Relaxed surfaces of In3Cu3Ni2Pd4 (I4/mmm)

Miller indices refer to the conventional cell with roughly a = 4.1 Å, c = 20.8 Å. A slab's termination, or an adsorbate's site, needn't be the most stable one. Unless it was free, the lattice is the bulk crystal's, which may come from another functional.

A (116) slab (15 Cu, 15 In, 10 Ni and 20 Pd atoms), relaxed in r2SCAN:
60
Lattice="5.7147 0 0 0 13.6547 0 0 0 23.4762" pbc="T T F"
In 2.857 0.009 7.076
In 2.857 4.745 7.107
In 2.857 9.394 7.16
Cu 0 0.015 7.311
Pd 1.424 2.395 7.258
Pd 4.29 2.395 7.258
Cu 0 4.767 7.329
Pd 1.413 7.105 7.401
Pd 4.302 7.105 7.401
Cu 0 9.449 7.499
Ni 1.4 11.525 7.52
Ni 4.315 11.525 7.52
Cu 2.857 2.906 9.434
Pd 1.443 0.554 9.461
Pd 4.272 0.554 9.461
In 0 2.895 9.463
Pd 1.436 5.236 9.513
Pd 4.279 5.236 9.513
Ni 1.507 9.729 9.483
Ni 4.208 9.729 9.483
Cu 2.857 11.897 9.504
In 0 7.598 9.645
Cu 2.857 7.594 9.6
In 0 11.884 9.59
Cu 0 10.025 11.629
Cu 0 1.098 11.738
In 2.857 1.098 11.738
Pd 1.438 3.408 11.693
Pd 4.277 3.408 11.693
Ni 1.478 7.926 11.738
Ni 4.236 7.926 11.738
In 2.857 10.109 11.682
In 2.857 5.742 11.794
Cu 0 5.827 11.848
Pd 1.438 12.443 11.783
Pd 4.277 12.443 11.783
In 0 8.253 13.831
In 0 3.967 13.886
Cu 2.857 8.258 13.876
Pd 1.443 1.643 14.015
Pd 4.272 1.643 14.015
Cu 2.857 3.955 13.972
Ni 1.507 6.123 13.993
Ni 4.208 6.123 13.993
Pd 1.436 10.615 13.963
Pd 4.279 10.615 13.963
Cu 2.857 12.945 14.042
In 0 12.956 14.014
Ni 1.4 4.327 15.957
Ni 4.315 4.327 15.957
Cu 0 6.402 15.977
Pd 1.413 8.746 16.075
Pd 4.302 8.746 16.075
Cu 0 11.085 16.148
Cu 0 2.182 16.166
Pd 1.424 13.456 16.218
Pd 4.29 13.456 16.218
In 2.857 6.457 16.316
In 2.857 2.188 16.401
In 2.857 11.106 16.369

A (118) slab (18 Cu, 18 In, 12 Ni and 24 Pd atoms), relaxed in r2SCAN with the first 28 atoms held:
72
Lattice="5.7147 0 0 2.8573 15.6077 0 0 0 25.6336" pbc="T T F"
Pd 4.286 9.117 10.68
Pd 7.143 9.117 10.68
In 2.857 11.423 11.062
Cu 5.715 11.423 11.062
Pd 4.286 13.729 11.443
Pd 7.143 13.729 11.443
In 5.715 0.418 11.816
Cu 2.857 0.45 11.85
Ni 1.429 2.573 12.035
Ni 4.286 2.573 12.035
Cu 2.857 4.695 12.219
In 5.715 4.727 12.253
Pd 1.429 7.025 12.626
Pd 4.286 7.025 12.626
Cu 2.857 9.331 13.008
In 5.715 9.331 13.008
Pd 4.286 11.636 13.389
Pd 7.143 11.636 13.389
In 5.715 13.934 13.762
Cu 2.857 13.966 13.796
Ni 1.429 0.48 13.98
Ni 4.286 0.48 13.98
In 2.857 2.635 14.199
Cu 5.715 2.603 14.165
Pd 1.429 4.933 14.572
Pd 4.286 4.933 14.572
In 2.857 7.238 14.953
Cu 5.715 7.238 14.953
In 5.716 0.499 7.196
Cu 2.857 0.594 7.379
In 5.714 4.999 7.638
Pd 1.436 2.734 7.713
Pd 4.278 2.734 7.713
Cu 2.857 4.945 8.022
In 5.715 9.072 8.217
Ni 1.476 6.965 8.317
Ni 4.238 6.966 8.318
Cu 2.857 9.046 8.453
Pd 4.27 11.308 8.802
Pd 7.159 11.308 8.802
In 5.715 13.571 8.929
Cu 2.858 13.586 9.138
Pd 1.434 0.225 9.497
Pd 4.281 0.224 9.496
In 2.857 2.567 9.942
Cu 5.714 2.569 9.942
Ni 1.334 4.684 9.99
Ni 4.379 4.684 9.991
Cu 5.714 6.839 10.322
In 2.857 6.781 10.399
Pd 4.302 9.551 15.371
Pd 7.128 9.55 15.371
In 2.857 11.884 15.611
Cu 5.715 11.847 15.712
Ni 4.352 14.008 15.995
Ni 7.077 14.008 15.995
Cu 2.857 0.514 16.065
In 5.715 0.551 16.079
Pd 1.457 2.79 16.526
Pd 4.257 2.79 16.526
Cu 2.857 5.044 16.825
In 5.714 5.014 17.051
Pd 1.436 7.304 17.205
Pd 4.279 7.304 17.206
Cu 2.857 9.551 17.58
Ni 4.206 11.644 17.703
Ni 7.224 11.644 17.704
In 5.716 9.55 17.824
Cu 2.858 13.703 17.977
Pd 1.454 0.261 18.226
Pd 4.262 0.262 18.227
In 5.715 13.605 18.313

A (114) slab (15 Cu, 15 In, 10 Ni and 20 Pd atoms), relaxed in r2SCAN with the first 22 atoms held:
60
Lattice="5.7147 0 0 2.8573 12.0677 0 0 0 26.4356" pbc="T T F"
Cu 5.715 2.014 11.206
In 2.857 2.055 11.228
Ni 4.286 12.013 11.716
Ni 7.143 12.013 11.716
Cu 2.857 9.944 12.225
In 5.715 9.903 12.203
Pd 4.286 7.608 12.591
Pd 7.143 7.608 12.591
Cu 2.857 5.302 12.974
In 5.715 5.302 12.974
Pd 1.429 2.997 13.357
Pd 4.286 2.997 13.357
Cu 2.857 0.66 13.723
In 5.715 0.702 13.745
Ni 4.286 10.659 14.232
Ni 7.143 10.659 14.232
In 2.857 8.549 14.72
Cu 5.715 8.591 14.742
Pd 4.286 6.254 15.108
Pd 7.143 6.254 15.108
In 2.857 3.949 15.491
Cu 5.715 3.949 15.491
In 2.857 0.538 7.228
Cu 5.715 0.521 7.386
Pd 4.274 10.339 7.624
Pd 7.156 10.339 7.624
In 5.715 8.001 7.756
Cu 2.857 8.061 7.993
Pd 1.444 5.775 8.369
Pd 4.27 5.775 8.369
In 5.715 3.44 8.516
Cu 2.857 3.436 8.729
Ni 1.409 1.347 9.227
Ni 4.306 1.347 9.227
In 2.857 11.235 9.733
Cu 5.715 11.291 9.734
Pd 4.306 8.926 10.054
Pd 7.123 8.926 10.054
In 2.857 6.643 10.486
Cu 5.715 6.651 10.451
Pd 1.411 4.322 10.809
Pd 4.304 4.322 10.809
Pd 1.416 1.664 15.877
Pd 4.298 1.664 15.877
In 5.715 11.389 16.239
Cu 2.857 11.388 16.257
Ni 4.223 9.298 16.777
Ni 7.206 9.298 16.777
Cu 2.857 7.062 17.196
In 5.715 7.082 17.291
Pd 1.452 4.801 17.603
Pd 4.263 4.801 17.603
Cu 2.857 2.565 17.956
In 5.715 2.618 18.192
Pd 1.471 0.347 18.327
Pd 4.244 0.347 18.327
Cu 5.715 10.088 18.671
Ni 4.118 8.217 18.901
Ni 7.312 8.217 18.901
In 2.857 10.377 19.073

A (101) slab (18 Cu, 18 In, 12 Ni and 24 Pd atoms), relaxed in r2SCAN:
72
Lattice="8.0818 0 0 -2.0204 10.8191 0 0 0 26.2494" pbc="T T F"
Cu -0.001 10.719 7.321
Pd 0.091 1.688 7.658
Pd 3.956 1.67 7.653
In 2.038 3.484 7.714
In 6.051 3.347 7.76
Ni -0.023 4.77 8.502
Ni 4.073 4.832 8.491
Cu 1.996 6.345 8.61
Cu 6.093 6.359 8.612
Pd 0.001 8.263 8.742
Pd 4.042 8.073 8.785
In 5.974 10.023 8.846
In 2.11 10.018 8.851
Pd 6.062 1.05 9.414
Pd 2.025 1.064 9.53
Cu 4.042 2.885 9.942
Cu 0.002 2.862 9.959
Ni 2.01 4.477 10.219
Ni 6.075 4.48 10.216
In 4.043 6.12 10.614
In 0.001 6.17 10.566
Pd 2.016 7.979 10.757
Pd 6.069 7.983 10.758
Cu 0.004 9.687 11.043
Cu 4.04 9.686 11.002
Pd -0.009 0.578 11.383
Pd 4.054 0.593 11.386
In 2.016 2.449 11.829
In 6.068 2.438 11.797
Ni -0.004 4.107 12.165
Ni 4.047 4.073 12.175
Cu 2.014 5.703 12.481
Cu 6.068 5.697 12.488
Pd 0.001 7.562 12.849
Pd 4.041 7.567 12.845
In 2.02 9.31 13.125
In 6.061 9.31 13.125
Pd 2.021 0.234 13.404
Pd 6.061 0.239 13.4
Cu -0.007 2.103 13.762
Cu 4.047 2.098 13.768
Ni 2.015 3.727 14.075
Ni 6.065 3.694 14.085
In 4.045 5.351 14.42
In -0.006 5.363 14.452
Pd 2.008 7.207 14.863
Pd 6.071 7.222 14.866
Cu 0.001 8.933 15.247
Cu 4.037 8.932 15.207
Pd 2.025 10.641 15.492
Pd 6.054 10.637 15.491
In 2.018 1.68 15.635
In 6.06 1.63 15.683
Ni -0.013 3.321 16.034
Ni 4.051 3.323 16.03
Cu 2.019 4.915 16.307
Cu 6.06 4.939 16.29
Pd 4.037 6.737 16.719
Pd -0.001 6.75 16.836
In 1.931 8.601 17.398
In 6.149 8.597 17.404
Pd 4.04 10.356 17.507
Pd -0.001 10.547 17.465
Cu -0.032 1.442 17.637
Cu 4.065 1.456 17.64
Ni 6.085 3.03 17.748
Ni 1.988 2.969 17.758
In 4.023 4.317 18.536
In 0.01 4.454 18.49
Pd 2.105 6.13 18.596
Pd 5.97 6.112 18.591
Cu 4.042 7.901 18.928

A (001) slab (3 Cu, 3 In, 2 Ni and 4 Pd atoms), relaxed in RPBE with the first 4 atoms held:
12
Lattice="4.1206 0 0 0 4.1206 0 0 0 23.3702" pbc="T T F"
Cu 0 0 10.486
In 2.06 2.06 10.536
Pd 2.06 0 12.415
Pd 0 2.06 12.415
In 0 0 7.116
Cu 2.06 2.06 7.345
Ni 2.06 0 8.823
Ni 0 2.06 8.823
In 0 0 14.321
Cu 2.06 2.06 14.325
Pd 2.06 0 16.114
Pd 0 2.06 16.114

A (001) slab with CO added as an adsorbate (1 C, 6 Cu, 6 In, 4 Ni, 1 O and 8 Pd atoms), relaxed in RPBE with the first 16 atoms held:
26
Lattice="4.1206 4.1206 0 -4.1206 4.1206 0 0 0 23.3702" pbc="T T F"
In 0 0 5.866
In 0 4.121 5.866
Cu -2.06 2.06 6.095
Cu 2.06 2.06 6.095
Ni 0 2.06 7.573
Ni -2.06 4.121 7.573
Ni 2.06 4.121 7.573
Ni 0 6.181 7.573
Cu 0 0 9.236
Cu 0 4.121 9.236
In -2.06 2.06 9.286
In 2.06 2.06 9.286
Pd 0 2.06 11.165
Pd -2.06 4.121 11.165
Pd 2.06 4.121 11.165
Pd 0 6.181 11.165
Cu 2.06 2.06 13.047
Cu -2.076 2.076 13.095
In -4.117 4.116 13.074
In 0.003 4.117 13.054
Pd 0.003 2.057 14.842
Pd 2.062 4.121 14.842
Pd -2.031 4.121 14.986
Pd -0.007 6.151 14.987
C -1.257 5.372 16.393
O -1.391 5.505 17.55

A (001) slab with CO added as an adsorbate (1 C, 6 Cu, 6 In, 4 Ni, 1 O and 8 Pd atoms), relaxed in RPBE with the first 16 atoms held:
26
Lattice="4.1206 4.1206 0 -4.1206 4.1206 0 0 0 23.3702" pbc="T T F"
In 0 0 5.866
In 0 4.121 5.866
Cu -2.06 2.06 6.095
Cu 2.06 2.06 6.095
Ni 0 2.06 7.573
Ni -2.06 4.121 7.573
Ni 2.06 4.121 7.573
Ni 0 6.181 7.573
Cu 0 0 9.236
Cu 0 4.121 9.236
In -2.06 2.06 9.286
In 2.06 2.06 9.286
Pd 0 2.06 11.165
Pd -2.06 4.121 11.165
Pd 2.06 4.121 11.165
Pd 0 6.181 11.165
Cu 2.06 2.06 12.986
In -0.001 4.121 13.075
Cu 2.06 6.18 13.118
In 0 8.24 13.076
Pd 0.037 2.061 14.915
Pd 2.06 4.08 14.917
Pd -2.062 4.161 14.917
Pd -0.04 6.18 14.921
C 2.059 2.059 15.898
O 2.057 2.06 17.098

A (001) slab with CO added as an adsorbate (1 C, 6 Cu, 6 In, 4 Ni, 1 O and 8 Pd atoms), relaxed in RPBE with the first 16 atoms held:
26
Lattice="4.1206 4.1206 0 -4.1206 4.1206 0 0 0 23.3702" pbc="T T F"
In 0 0 5.866
In 0 4.121 5.866
Cu -2.06 2.06 6.095
Cu 2.06 2.06 6.095
Ni 0 2.06 7.573
Ni -2.06 4.121 7.573
Ni 2.06 4.121 7.573
Ni 0 6.181 7.573
Cu 0 0 9.236
Cu 0 4.121 9.236
In -2.06 2.06 9.286
In 2.06 2.06 9.286
Pd 0 2.06 11.165
Pd -2.06 4.121 11.165
Pd 2.06 4.121 11.165
Pd 0 6.181 11.165
In 0 0 13.069
Cu -2.039 2.06 13.069
Cu 2.039 2.06 13.069
In 0 4.12 13.069
Pd -2.06 4.121 14.847
Pd 2.06 4.121 14.847
Pd 0 6.181 14.841
Pd 0 2.06 15.03
C 0 2.06 16.953
O 0 2.06 18.107
